Relaxed structures: amorphous SiO2/HfO2 with an oxide layer of 75% Cs and 25% Gd

Each slab has the added oxide between SiO2 below and HfO2 above. Learned potentials melted, quenched and relaxed it. DFT then relaxed only its middle, for up to 12 steps.

A slab (Cs6Gd2Hf24O102Si24), relaxed in r2SCAN:
158
Lattice="10.5 0 0 0 10.5 0 0 0 30" pbc="T T F"
O 1.396 0.926 5.135
O 4.021 1.155 5.177
O 2.792 8.955 5.182
O 6.609 2.054 5.33
O 0.823 3.657 5.44
Si 2.76 0.124 5.595
O 9.337 1.757 5.582
O 4.261 6.503 5.632
O 4.731 3.863 5.705
Si 0.438 2.083 5.825
Si 5.057 2.26 5.863
O 1.676 6.366 6.029
Si 2.963 7.455 6.013
O 9.622 5.495 6.242
Si 7.914 2.068 6.335
Si 0.707 5.04 6.379
Si 5.08 5.308 6.43
O 6.716 5.609 6.443
O 8.079 3.522 7.04
Si 8.201 5.135 7.012
O 2.84 0.066 7.214
O 0.707 1.94 7.407
O 7.493 1.018 7.526
O 5.08 1.998 7.476
O 3.342 8.028 7.49
O 5.368 9.921 7.789
O 1.086 4.467 7.891
O 4.499 5.243 7.959
Si 3.788 9.513 7.983
Si 6.01 0.874 8.205
O 8.447 5.785 8.469
Si 0.792 3.009 8.61
O 10.139 7.791 9.446
Si 4.636 5.636 9.526
O 1.85 2.187 9.6
O 9.929 2.95 9.564
O 3.721 9.565 9.592
O 5.954 1.344 9.723
Si 9.029 6.616 9.711
O 4.626 7.205 9.955
O 6.088 5.102 10.069
O 0.989 10.03 10.169
O 3.438 4.915 10.339
Si 4.757 8.703 10.522
O 6.318 9.192 10.487
O 7.858 7.251 10.619
Si 1.578 0.987 10.693
O 9.708 5.504 10.663
Si 10.476 8.851 10.675
O 8.136 1.552 11.108
Si 9.549 2.356 11.053
O 9.021 9.464 11.123
Si 6.517 1.708 11.171
Si 7.6 8.669 11.401
O 2.879 0.793 11.62
O 0.302 1.482 11.603
O 6.249 3.187 11.741
Si 6.241 4.803 11.657
Si 3.337 4.877 11.994
O 0.584 8.042 11.952
O 4.246 9.069 12.031
Si 9.207 5.097 12.137
O 5.658 0.783 12.203
O 9.424 3.496 12.204
O 7.604 5.302 12.403
O 4.927 5.39 12.421
O 2.277 6.059 12.41
Si 4.094 0.166 12.469
O 3.086 3.513 12.701
Si 1.001 6.867 13.047
O 7.234 8.689 12.956
O 10.174 5.832 13.193
O 4.063 0.264 14.046
Cs 1.043 2.857 14.395
O 1.297 7.392 14.499
Gd 6.02 9.77 14.551
Cs 5.449 2.932 14.68
Cs 3.902 6.372 15.096
Cs 10.455 9.738 15.153
O 7.348 0.231 16.01
O 4.837 8.859 16.086
O 3.134 3.615 16.19
O 2.423 0.518 16.919
O 4.956 1.349 17.419
Hf 3.233 2.472 17.634
Cs 1.159 6.099 17.565
Hf 4.028 9.758 17.624
Cs 7.722 6.739 17.668
Hf 6.896 0.636 17.882
O 0.08 9.502 18.243
O 0.96 2.446 18.442
Hf 1.249 0.482 18.58
O 7.57 2.34 18.633
O 5.72 9.646 18.609
O 3.146 8.29 18.715
O 3.467 3.814 19.053
O 8.125 10.084 19.221
O 3.077 0.498 19.39
O 10.045 4.624 19.707
O 9.929 7.42 19.702
O 6.556 4.671 19.813
O 6.565 7.56 19.953
Hf 9.824 9.336 20.183
O 0.178 0.74 20.319
Hf 10.399 2.781 20.275
Hf 6.796 2.81 20.37
O 5.97 0.943 20.481
Hf 6.617 9.436 20.535
O 1.858 6.072 20.624
Hf 3.056 7.776 20.616
Hf 3.212 4.551 20.824
Hf 10.184 6.046 21.023
Hf 6.502 6.058 21.137
O 4.387 6.199 21.054
Gd 3.919 0.865 21.284
O 8.538 2.905 21.289
O 1.514 3.302 21.326
O 1.394 8.676 21.301
O 4.653 9.009 21.331
O 4.766 3.174 21.396
O 8.337 8.935 21.462
O 8.372 6.146 21.662
O 3.118 4.766 22.999
O 6.612 4.767 22.999
O 10.115 4.768 22.997
O 3.12 10.017 23
O 6.61 10.017 23
O 10.111 10.017 22.998
O 3.117 2.236 23.189
O 6.619 2.237 23.191
O 10.115 2.237 23.187
O 3.114 7.487 23.198
O 6.609 7.486 23.199
O 10.111 7.488 23.201
Hf 1.366 3.351 23.476
Hf 4.867 3.353 23.476
Hf 8.366 3.351 23.477
Hf 1.362 8.599 23.482
Hf 4.862 8.604 23.487
Hf 8.359 8.6 23.484
Hf 3.115 0.765 24.582
Hf 6.615 0.765 24.584
Hf 10.113 0.764 24.581
Hf 3.113 6.011 24.587
Hf 6.609 6.011 24.588
Hf 10.111 6.01 24.587
O 1.363 1.907 25
O 4.865 1.911 25.002
O 8.367 1.909 25.006
O 1.362 4.712 24.953
O 4.864 4.714 24.957
O 8.363 4.714 24.955
O 1.362 7.154 25.01
O 4.86 7.158 25.016
O 8.358 7.155 25.011
O 1.363 9.965 24.954
O 4.863 9.969 24.963
O 8.36 9.966 24.957

A slab (Cs6Gd2Hf24O102Si24), relaxed in r2SCAN:
158
Lattice="10.5 0 0 0 10.5 0 0 0 30" pbc="T T F"
O 7.506 3.908 5.068
O 10.264 2.8 5.346
O 5.923 6.235 5.258
Si 6.281 4.722 5.83
Si 8.931 3.667 5.855
O 4.933 3.802 5.902
O 3.517 6.931 5.887
O 5.306 8.948 5.9
O 1.143 0.468 5.976
O 2.437 2.69 5.982
Si 5.055 7.336 6.124
O 4.754 1.205 6.194
O 9.44 5.187 6.165
Si 0.943 2.064 6.261
O 1.452 8.335 6.382
Si 3.985 2.627 6.531
O 1.377 5.684 6.707
Si 2.263 7.018 6.89
Si 4.836 10.209 6.859
Si 1.723 9.815 6.961
O 8.547 2.899 7.237
O 6.855 5.044 7.319
O 3.308 9.922 7.286
Si 10.419 5.594 7.386
O 5.298 7.05 7.711
O 0.447 2.175 7.831
O 3.798 2.827 8.135
O 10.167 6.987 8.162
O 5.816 10.239 8.164
Si 6.586 6.3 8.303
Si 9.658 3 8.416
O 7.691 7.498 8.368
O 1.031 9.946 8.383
O 2.628 7.058 8.471
O 10.247 4.505 8.568
Si 8.971 7.056 9.348
Si 4.086 2.607 9.708
O 4.107 9.062 9.744
Si 5.247 10.187 9.663
O 6.328 5.87 9.811
Si 3.053 7.846 9.837
O 9.06 2.876 9.907
O 4.642 1.125 9.985
Si 1.042 9.937 10.043
O 5.259 3.591 10.164
O 9.082 5.678 10.28
O 1.643 8.443 10.409
O 8.639 8.079 10.548
O 6.532 9.88 10.559
O 2.829 2.874 10.684
O 10.073 10.194 10.672
O 1.982 0.511 10.785
Si 8.918 4.178 10.923
Si 6.013 4.755 10.92
O 3.755 6.848 10.888
Si 7.372 8.745 11.333
O 7.403 4.146 11.465
Si 2.524 1.683 11.809
O 6.263 7.711 11.895
O 9.849 3.883 12.216
O 5.263 5.363 12.211
Si 4.798 6.963 12.197
Si 9.663 10.181 12.292
O 8.131 9.556 12.503
O 9.367 1.273 12.654
O 3.712 1.31 12.77
O 1.309 2.266 12.768
Cs 1.384 6.322 12.865
Si 10.26 2.543 13.121
O 0.168 9.374 13.178
O 4.075 7.554 13.441
Cs 6.299 2.435 13.464
Cs 5.911 9.601 14.523
Cs 2.389 9.98 14.613
O 10.016 2.808 14.69
Cs 2.915 3.04 15.685
Cs 9.904 7.67 15.717
O 2.115 5.934 15.836
O 5.58 1.73 16.09
O 0.509 0.753 16.605
Hf 9.857 2.26 16.649
O 4.84 7.707 16.564
O 7.711 6.224 16.91
Hf 2.978 7.112 16.981
O 7.617 9.299 17.01
O 7.887 2.818 17.076
Si 6.334 2.28 17.342
O 1.78 8.544 17.318
O 0.175 3.793 17.501
Hf 6.547 7.625 17.471
O 5.666 3.624 18.059
Gd 8.025 4.803 18.549
O 6.474 1.168 18.604
Gd 0.974 10.157 18.581
O 9.451 1.115 18.666
O 2.787 0.782 18.835
O 2.866 6.121 18.801
Hf 7.961 10.119 18.772
O 5.948 6.1 18.91
O 9.944 6.09 18.857
Hf 0.994 4.751 19.056
O 2.676 3.57 19.244
Hf 4.427 4.606 19.328
O 6.739 8.607 19.314
O 9.414 8.912 19.347
O 7.834 3.124 20.235
O 0.063 3.584 20.244
O 1.199 8.47 20.308
Hf 2.91 1.794 20.403
Hf 9.914 7.309 20.422
Hf 6.249 1.873 20.549
Hf 9.581 1.956 20.524
O 4.371 8.359 20.457
O 4.738 3.185 20.611
Hf 2.74 7.347 20.57
Hf 6.026 7.27 20.576
O 8.013 6.377 20.839
O 7.911 0.558 20.924
O 0.966 0.966 20.885
O 1.073 5.955 20.93
O 4.553 0.724 21.033
O 4.456 5.832 20.994
O 2.744 1.873 22.622
O 6.245 1.877 22.622
O 9.745 1.872 22.624
O 2.743 7.121 22.607
O 6.241 7.125 22.606
O 9.747 7.121 22.61
O 2.744 4.591 22.807
O 6.246 4.596 22.809
O 9.748 4.591 22.805
O 2.743 9.846 22.814
O 6.245 9.85 22.817
O 9.743 9.846 22.814
Hf 0.994 0.46 23.105
Hf 4.494 0.46 23.105
Hf 7.995 0.461 23.107
Hf 0.996 5.708 23.088
Hf 4.494 5.707 23.088
Hf 7.998 5.708 23.086
Hf 2.745 3.123 24.205
Hf 6.246 3.126 24.204
Hf 9.747 3.126 24.204
Hf 2.743 8.367 24.196
Hf 6.244 8.368 24.196
Hf 9.744 8.369 24.197
O 0.998 1.826 24.581
O 4.496 1.826 24.58
O 7.996 1.828 24.581
O 0.995 4.27 24.623
O 4.494 4.269 24.621
O 7.998 4.271 24.619
O 0.997 7.072 24.565
O 4.493 7.071 24.564
O 7.993 7.073 24.559
O 0.992 9.513 24.627
O 4.492 9.512 24.625
O 7.995 9.514 24.629

A slab (Cs6Gd2Hf24O102Si24), relaxed in r2SCAN:
158
Lattice="10.5 0 0 0 10.5 0 0 0 30" pbc="T T F"
O 0.204 5.249 5.349
O 2.096 7.242 5.483
O 9.776 2.42 5.604
O 10 7.893 5.705
O 7.37 8.236 5.688
O 7.091 1.838 5.75
O 4.869 7.239 5.819
O 8.949 10.359 5.814
Si 0.604 6.722 5.97
Si 8.625 1.405 6.236
Si 10.411 3.842 6.186
Si 3.409 7.758 6.327
Si 8.78 8.806 6.286
O 4.255 3.054 6.355
O 3.461 9.398 6.352
Si 6.324 7.329 6.54
Si 5.748 2.313 6.637
O 7.015 5.874 6.73
O 1.421 3.504 6.769
O 9.135 4.276 7.099
O 5.224 0.851 7.159
O 2.651 1.291 7.346
Si 2.862 2.906 7.276
Si 3.783 0.12 7.383
O 6.499 3.457 7.509
Si 7.624 4.631 7.553
O 0.657 6.54 7.587
O 3.221 7.095 7.806
O 8.755 1.414 7.879
O 8.639 8.682 7.935
O 6.136 8.044 8.004
Si 1.826 6.92 8.629
O 3.176 3.6 8.735
O 3.758 9.966 8.844
Si 7.291 8.768 8.894
O 7.843 4.937 9.117
O 7.026 10.352 9.142
Si 8.142 1.071 9.313
O 1.572 8.388 9.305
O 1.799 5.681 9.669
O 7.305 2.35 9.846
O 0.968 3.038 9.883
Si 2.49 9.639 9.873
O 9.587 0.853 10.032
Si 2.2 4.12 9.957
O 1.635 0.5 10.107
O 7.436 8.029 10.306
Si 7.684 3.857 10.372
Si 0.476 1.579 10.487
O 6.399 4.422 11.162
O 8.922 3.648 11.418
O 2.898 4.207 11.435
O 2.89 9.198 11.357
O 5.086 8.007 11.593
Si 6.679 8.054 11.764
O 0.249 1.899 12.055
Cs 10.161 7.757 12.211
O 8.204 1.215 12.255
Cs 5.111 1.622 12.32
O 2.805 6.747 12.41
Si 3.672 8.202 12.425
O 7.127 6.672 12.473
Si 9.245 2.456 12.601
Si 6.424 5.194 12.609
O 7.246 9.314 12.553
Si 3.262 5.195 12.743
O 4.85 5.353 12.922
Si 8.014 0.021 13.409
O 7.213 4.398 13.68
O 3.777 8.881 13.825
O 9.328 2.757 14.135
O 2.648 4.516 14.076
O 9.388 10.019 14.056
Cs 1.566 0.726 14.314
O 7.068 0.652 14.518
O 4.782 3.769 15.428
Gd 6.91 3.601 15.668
Si 3.233 4.075 15.668
Cs 10.33 4.973 15.759
Cs 5.506 7.234 15.888
Cs 4.761 0.419 16.086
Gd 8.915 0.51 16.187
O 2.488 2.735 16.204
O 2.851 5.362 16.588
O 0.142 1.747 16.906
O 7.446 1.932 16.934
O 7.555 5.225 16.924
O 7.898 9.303 17.064
Hf 1.651 2.107 18.053
O 0.728 4.109 18.372
O 3.605 7.463 18.433
O 0.677 10.238 18.43
O 3.099 0.367 18.537
O 5.887 3.731 18.602
Hf 2.401 5.549 18.597
O 1.041 7.257 18.565
O 5.912 0.262 18.69
O 3.103 3.623 18.709
O 6.478 7.285 18.733
Hf 7.093 2.03 18.885
Hf 7.285 5.302 18.867
Hf 2.295 9.002 18.946
Hf 7.354 9.228 18.911
O 8.467 0.6 19.25
O 8.398 3.471 19.398
O 9.072 5.814 19.669
O 9.031 8.761 19.95
Hf 10.207 3.96 20.045
Hf 10.187 0.088 20.055
Hf 4.919 7.318 20.112
Hf 4.546 0.383 20.218
O 0.519 2.027 20.166
Hf 4.532 3.69 20.182
O 3.693 5.606 20.168
Hf 10.326 7.249 20.153
O 3.641 9.04 20.422
O 3.542 2.009 20.633
O 6.075 2.026 20.649
O 0.989 5.521 20.616
O 6.169 5.524 20.622
O 1.023 9.003 20.633
O 6.158 9.023 20.653
O 5.022 0.278 22.257
O 10.273 0.279 22.256
O 5.022 3.779 22.258
O 10.273 3.778 22.253
O 5.022 7.277 22.255
O 10.271 7.284 22.255
O 2.301 0.283 22.45
O 2.3 7.284 22.447
O 7.551 0.276 22.455
O 2.301 3.782 22.452
O 7.549 3.775 22.452
O 7.55 7.28 22.453
Hf 1.187 2.032 22.738
Hf 6.435 2.026 22.742
Hf 1.186 5.533 22.735
Hf 6.436 5.527 22.74
Hf 1.183 9.033 22.736
Hf 6.436 9.028 22.741
Hf 3.77 0.279 23.842
Hf 9.023 0.277 23.843
Hf 3.772 3.78 23.843
Hf 9.023 3.777 23.839
Hf 3.77 7.281 23.838
Hf 9.023 7.28 23.841
O 5.067 2.028 24.215
O 10.318 2.031 24.212
O 5.069 5.532 24.215
O 10.319 5.532 24.209
O 5.061 9.028 24.209
O 10.314 9.033 24.211
O 2.625 2.032 24.267
O 7.876 2.029 24.269
O 2.626 5.533 24.262
O 7.878 5.527 24.264
O 2.619 9.032 24.266
O 7.871 9.029 24.274

A slab (Cs6Gd2Hf24O102Si24), relaxed in r2SCAN:
158
Lattice="10.5 0 0 0 10.5 0 0 0 30" pbc="T T F"
O 7.592 0.254 5.218
O 5.003 0.852 5.208
O 8.409 8.034 5.223
O 10.147 10.115 5.444
O 2.281 0.068 5.495
O 7.334 5.437 5.595
O 4.732 4.597 5.658
Si 8.635 9.6 5.746
O 6.743 2.852 5.764
Si 6.46 1.243 5.878
O 2.041 4.934 5.932
Si 3.574 0.929 6.007
O 3.147 2.494 5.961
O 9.927 5.965 6.028
Si 8.407 6.592 6.054
Si 6.264 4.363 6.213
Si 3.355 4.049 6.346
Si 0.918 10.482 6.393
Si 0.693 5.272 6.799
O 0.814 1.424 7.115
O 8.428 9.501 7.355
O 3.861 0.274 7.482
O 6.341 0.931 7.471
O 0.218 3.897 7.464
O 7.872 6.981 7.546
O 0.94 9.397 7.597
O 5.873 8.886 7.662
O 6.105 4.55 7.845
O 3.555 4.084 7.972
O 1.153 6.205 8.027
Si 7.405 8.448 8.05
Si 5.293 10.36 8.123
Si 0.314 2.493 8.205
O 9.287 2.164 8.598
Si 4.897 4.13 8.886
Si 0.477 9.39 9.152
Si 0.803 6.534 9.545
O 1.159 2.41 9.631
O 5.184 2.698 9.555
O 10.471 7.911 9.574
O 7.601 8.602 9.626
O 9.755 10.35 9.6
O 5.231 0.075 9.703
Si 8.911 1.215 9.845
O 1.813 9.791 9.963
O 7.377 1.296 10.134
O 4.816 5.203 10.118
O 10.477 5.374 10.353
O 2.188 6.73 10.354
Si 5.771 1.444 10.45
O 5.682 7.573 11.012
Si 7.118 8.345 11.134
O 9.62 1.823 11.199
Si 0.718 2.122 11.19
Si 5.144 6.116 11.41
Si 2.282 9.964 11.508
O 8.176 7.233 11.772
O 3.775 10.127 11.84
O 1.435 0.868 11.946
Si 0.109 4.977 11.925
O 5.536 1.652 11.99
Si 2.289 6.989 11.955
O 0.827 3.505 12.077
O 7.101 9.573 12.122
O 1.784 8.52 12.237
O 6.356 5.405 12.322
O 3.776 6.383 12.3
O 9.117 4.98 12.609
O 1.13 6.031 12.668
Si 7.829 6.027 12.783
Gd 5.276 10.078 13.405
Cs 7.836 2.375 13.457
Cs 9.642 9.312 13.541
Cs 4.081 3.464 13.817
O 7.803 6.441 14.329
O 3.68 8.984 14.568
O 5.717 1.151 14.797
O 6.393 8.604 15.101
Si 7.514 7.537 15.59
O 4.604 6.303 15.819
O 8.915 8.117 16.108
Hf 4.473 8.295 16.128
Cs 1.532 5.819 16.206
O 5.594 3.382 16.453
Cs 1.287 10.233 16.512
Hf 5.89 1.401 16.726
Cs 9.023 3.653 16.946
O 6.948 6.714 16.883
O 4.412 10.463 16.975
O 7.788 0.884 17.086
Hf 5.511 5.203 17.255
O 2.883 7.95 17.297
O 10.385 1.627 18.462
O 4.041 5.583 18.483
O 9.996 5.798 18.483
Gd 8.556 7.471 18.471
O 7.031 4.745 18.556
O 10.115 9.121 18.698
Hf 8.792 0.383 18.764
O 5.332 1.613 18.758
O 4.982 8.669 18.833
Hf 3.939 0.056 18.958
O 2.552 1.425 19.204
Hf 3.351 7.324 19.194
O 7.525 9.44 19.447
O 2.412 9.312 19.618
O 7.91 1.746 19.833
Hf 0.926 1.89 20.098
O 1.591 6.933 20.061
O 1.222 3.797 20.226
O 7.032 6.922 20.19
Hf 0.182 5.456 20.262
Hf 0.601 8.821 20.397
Hf 6.147 1.826 20.544
Hf 7.191 4.955 20.465
Hf 6.056 8.604 20.543
O 4.962 0.103 20.815
O 10.267 0.218 20.803
O 9.058 4.183 20.779
O 9.691 7.304 20.831
O 5.713 3.698 20.889
O 4.434 7.351 20.903
O 2.673 1.984 22.424
O 7.921 1.987 22.435
O 2.67 5.488 22.429
O 7.917 5.489 22.441
O 2.668 8.979 22.424
O 7.916 8.982 22.437
O 5.202 1.983 22.625
O 10.449 1.985 22.63
O 5.2 5.483 22.622
O 10.446 5.485 22.629
O 5.197 8.98 22.631
O 10.444 8.98 22.633
Hf 4.088 0.231 22.908
Hf 9.336 0.232 22.919
Hf 4.086 3.732 22.907
Hf 9.334 3.733 22.922
Hf 4.083 7.231 22.91
Hf 9.33 7.233 22.924
Hf 1.426 1.981 24.013
Hf 6.671 1.981 24.019
Hf 1.421 5.481 24.015
Hf 6.665 5.482 24.022
Hf 1.424 8.979 24.014
Hf 6.67 8.98 24.022
O 0.279 0.233 24.442
O 2.719 0.229 24.378
O 5.524 0.233 24.441
O 7.966 0.234 24.39
O 0.278 3.735 24.444
O 2.719 3.728 24.381
O 5.523 3.735 24.439
O 7.966 3.729 24.396
O 0.277 7.229 24.446
O 2.719 7.234 24.388
O 5.522 7.229 24.441
O 7.966 7.237 24.402

A slab (Cs6Gd2Hf24O102Si24), relaxed in r2SCAN:
158
Lattice="10.5 0 0 0 10.5 0 0 0 30" pbc="T T F"
O 1.678 7.81 5.174
O 2.26 10.498 5.406
O 1.025 2.388 5.616
O 9.948 6.637 5.639
O 1.518 5.007 5.671
O 4.038 8.484 5.826
O 7.526 5.428 5.945
Si 2.509 8.99 5.932
Si 1.042 6.544 5.955
Si 2.102 1.363 6.282
O 3.497 2.172 6.271
O 5.747 3.474 6.346
O 5.216 6.1 6.306
O 5.687 0.768 6.431
Si 0.705 3.779 6.391
O 9.637 4.157 6.364
Si 9.001 5.64 6.493
Si 6.244 4.941 6.792
Si 4.938 7.596 6.834
Si 4.978 2.168 6.886
O 6.199 8.6 7.106
O 2.074 9.091 7.484
O 1.365 6.654 7.554
Si 6.011 10.142 7.573
O 1.629 1.094 7.83
O 0.963 3.523 7.993
O 8.922 6.267 7.985
O 7.383 0.137 8.241
O 4.189 7.248 8.202
O 9.574 1.588 8.29
O 6.573 4.87 8.399
O 4.911 2.234 8.529
Si 1.471 7.997 8.48
Si 0.591 2.062 8.633
O 4.709 10.22 8.598
O 10.448 8.305 8.907
Si 8.236 1.189 9.109
Si 9.2 7.317 9.221
O 7.404 2.538 9.296
Si 4.584 1.003 9.602
Si 6.827 3.961 9.736
O 8.092 8.392 9.726
Si 3.856 7.229 9.773
O 2.365 7.885 9.827
O 0.794 2.063 10.224
O 3.119 0.946 10.259
O 3.667 5.748 10.371
O 8.56 0.442 10.492
O 9.505 6.424 10.54
O 5.466 3.881 10.613
O 4.927 7.98 10.691
O 7.952 4.472 10.764
O 5.575 1.006 10.888
O 2.861 3.411 11.033
Si 2.166 1.948 11.096
Si 8.385 9.401 11.052
Si 4.079 4.438 11.195
Si 8.437 5.786 11.616
O 7.014 6.623 11.735
Si 6.052 7.901 11.85
O 6.896 9.273 11.797
O 9.517 9.032 12.053
Si 5.819 1.072 12.507
O 1.81 1.481 12.575
Cs 9.52 2.606 12.608
Cs 1.123 7.259 12.609
O 4.22 4.778 12.796
O 9.114 5.502 13.006
O 7.22 1.312 13.107
O 4.755 2.254 13.068
O 5.275 7.79 13.292
O 4.945 10.38 13.316
Si 4.541 3.67 13.94
Gd 3.144 0.968 14.186
Si 4.65 8.982 14.204
O 3.07 9.136 14.341
O 3.277 3.189 14.865
O 5.69 3.981 14.986
Cs 7.448 6.324 15.194
Cs 8.097 10.26 15.214
O 5.409 9.029 15.597
Cs 0.807 4.79 16.213
O 3.82 0.784 16.364
Cs 1.031 9.526 16.493
Gd 4.992 2.655 16.665
O 6.75 1.562 17.177
O 9.952 7.154 17.29
Hf 4.769 9.674 17.422
O 3.378 8.37 17.78
O 6.226 8.508 18.254
O 4.488 3.347 18.684
O 8.817 0.434 18.895
O 4.882 0.693 18.859
O 8.27 5.624 18.898
O 1.54 0.593 18.996
O 8.666 2.927 19.015
O 1.42 3.116 18.959
Hf 7.005 1.574 19.135
O 1.442 6.014 19.054
O 4.943 6.004 19.073
Hf 9.991 6.951 19.158
Hf 6.78 6.902 19.282
Hf 3.184 7.027 19.256
Hf 3.218 1.806 19.433
Hf 10.339 1.868 19.486
O 0.103 8.741 19.824
O 8.238 7.929 20.111
O 6.606 3.219 20.412
Hf 8.425 4.315 20.543
Hf 4.895 4.401 20.489
O 2.982 8.394 20.546
Hf 1.467 4.462 20.568
Hf 1.657 9.794 20.624
Hf 8.683 9.787 20.558
O 7.063 0.417 20.83
O 3.206 3.257 20.844
O 10.259 3.235 20.925
O 10.143 5.712 20.933
O 3.089 0.665 21.047
O 3.208 5.717 20.981
O 6.69 5.741 21.009
O 10.306 0.522 21.056
O 1.484 4.576 22.68
O 4.982 4.575 22.677
O 8.484 4.575 22.679
O 1.484 9.83 22.665
O 4.984 9.825 22.666
O 8.481 9.827 22.667
O 1.483 1.856 22.862
O 4.983 1.851 22.861
O 8.483 1.852 22.864
O 1.484 7.102 22.86
O 4.984 7.099 22.872
O 8.484 7.099 22.87
Hf 3.232 0.737 23.148
Hf 6.732 0.735 23.147
Hf 10.233 0.738 23.147
Hf 3.233 5.984 23.161
Hf 6.733 5.985 23.162
Hf 10.234 5.984 23.163
Hf 1.484 8.572 24.247
Hf 1.484 3.318 24.26
Hf 4.983 3.317 24.257
Hf 8.483 3.317 24.259
Hf 4.984 8.573 24.253
Hf 8.484 8.574 24.253
O 3.234 4.611 24.633
O 6.732 4.61 24.631
O 10.232 4.61 24.635
O 3.232 9.863 24.619
O 6.731 9.864 24.62
O 10.23 9.863 24.616
O 3.233 2.168 24.679
O 6.732 2.168 24.677
O 10.233 2.168 24.681
O 3.229 7.423 24.683
O 6.734 7.424 24.685
O 10.237 7.424 24.683

A slab (Cs6Gd2Hf24O102Si24), relaxed in r2SCAN:
158
Lattice="10.5 0 0 0 10.5 0 0 0 30" pbc="T T F"
O 8.34 2.939 5.052
O 9.342 5.638 5.291
O 2.795 9.296 5.482
O 4.373 0.968 5.64
O 0.444 3.66 5.65
O 0.24 7.899 5.615
Si 9.357 4.074 5.738
O 2.63 5.498 5.756
O 7.881 7.636 6.012
O 5.598 9.187 6.062
O 5.832 3.13 6.18
Si 9.432 7.019 6.159
Si 4.148 9.952 6.187
O 2.979 3.093 6.256
O 5.072 6.774 6.349
Si 1.805 4.212 6.381
Si 1.552 8.604 6.355
Si 4.413 2.364 6.488
Si 7.42 2.819 6.46
Si 6.339 7.835 6.626
Si 3.541 6.37 6.804
O 8.438 3.956 7.136
O 2.469 7.542 7.219
O 0.802 9.751 7.218
O 7.462 1.465 7.393
O 9.897 6.681 7.699
O 1.189 4.68 7.838
O 3.784 10.035 7.78
O 4.423 2.023 8.076
O 3.766 5.393 8.079
O 6.7 7.83 8.204
O 9.77 1.144 8.444
Si 0.62 0.262 8.457
O 1.883 1.278 8.458
Si 3.447 0.871 8.641
Si 0.252 5.694 8.699
Si 8.202 1.289 8.848
O 7.556 10.384 9.358
O 9.759 4.717 9.541
Si 4.402 5.294 9.594
O 5.922 5.852 9.588
Si 6.809 7.186 9.649
O 7.838 2.415 9.926
O 1.024 6.536 9.863
O 0.445 9.99 9.891
O 8.338 6.835 10.005
O 3.875 0.438 10.102
O 4.368 3.767 10.181
Si 8.909 5.494 10.688
O 3.7 6.229 10.71
O 6.476 8.338 10.771
Si 7.261 9.801 10.825
O 7.714 4.665 11.281
Cs 1.007 2.81 11.513
Si 7.675 3.038 11.455
Si 0.772 6.761 11.477
O 8.71 9.657 11.539
Si 10.406 9.768 11.454
Si 4.414 0.338 11.624
O 6.129 0.154 11.653
Si 4.607 3.253 11.74
O 0.46 8.274 11.824
O 9.95 5.878 11.867
O 6.149 2.956 11.999
O 3.942 1.83 12.136
Si 3.526 5.978 12.333
O 8.759 2.538 12.446
O 3.873 9.611 12.412
O 0.418 0.275 12.531
O 1.899 6.164 12.472
O 3.871 4.392 12.617
O 4.341 6.88 13.324
Gd 5.655 8.571 13.492
Cs 8.586 0.804 14.479
Cs 8.402 5.2 14.557
Cs 2.102 9.332 14.585
O 5.235 10.187 14.805
O 7.108 7.833 14.879
O 6.148 1.79 16.23
Si 5.582 0.247 16.278
O 8.586 3.572 16.787
Cs 1.516 3.704 16.816
Hf 7.105 7.958 16.858
O 6.88 9.93 16.88
O 8.953 7.032 17.131
O 4.275 0.107 17.235
O 5.412 7.21 17.365
Hf 6.976 2.971 17.56
Cs 9.697 10.353 18.102
O 5.413 4.052 18.161
O 0.29 2.24 18.986
O 7.717 8.26 18.979
O 2.619 8.952 19.035
O 7.965 2.169 19.102
Hf 9.193 6.805 19.067
Gd 4.091 7.144 19.075
Hf 3.899 0.051 19.208
O 2.848 1.863 19.157
O 3.034 5.048 19.217
O 8.015 5.06 19.203
O 0.165 5.283 19.322
O 5.365 1.494 19.578
Hf 4.21 3.337 19.573
Hf 9.531 3.57 19.638
O 0.088 7.961 19.803
O 5.194 9.184 19.84
O 5.63 6.752 20.601
Hf 1.421 1.759 20.69
Hf 1.684 5.134 20.731
Hf 6.839 8.58 20.709
Hf 1.506 8.916 20.744
O 0.402 0.08 20.761
Hf 6.905 1.807 20.777
Hf 6.848 5.242 20.824
O 5.654 3.619 20.936
O 7.646 10.459 21.138
O 2.944 0.075 21.173
O 0.354 3.515 21.155
O 2.892 3.493 21.239
O 8.181 6.911 21.198
O 2.527 6.987 21.154
O 8.188 3.449 21.265
O 1.685 1.74 22.873
O 6.937 1.739 22.864
O 1.687 5.239 22.875
O 6.938 5.239 22.864
O 1.685 8.741 22.875
O 6.936 8.74 22.864
O 4.211 1.735 23.069
O 9.464 1.736 23.064
O 4.212 5.234 23.067
O 9.465 5.237 23.062
O 4.211 8.735 23.069
O 9.463 8.735 23.065
Hf 8.35 3.486 23.349
Hf 8.351 6.985 23.348
Hf 8.351 10.486 23.349
Hf 3.098 3.485 23.36
Hf 3.1 6.985 23.359
Hf 3.098 10.486 23.361
Hf 5.687 5.234 24.45
Hf 0.433 1.735 24.457
Hf 5.688 1.734 24.451
Hf 0.433 5.235 24.456
Hf 0.434 8.734 24.457
Hf 5.688 8.734 24.451
O 1.728 3.485 24.832
O 6.98 3.487 24.819
O 1.728 6.987 24.831
O 6.98 6.987 24.818
O 1.728 10.488 24.833
O 6.981 10.488 24.821
O 4.54 3.485 24.882
O 9.786 3.486 24.878
O 4.54 6.984 24.882
O 9.786 6.984 24.879
O 4.541 10.484 24.882
O 9.787 10.485 24.877
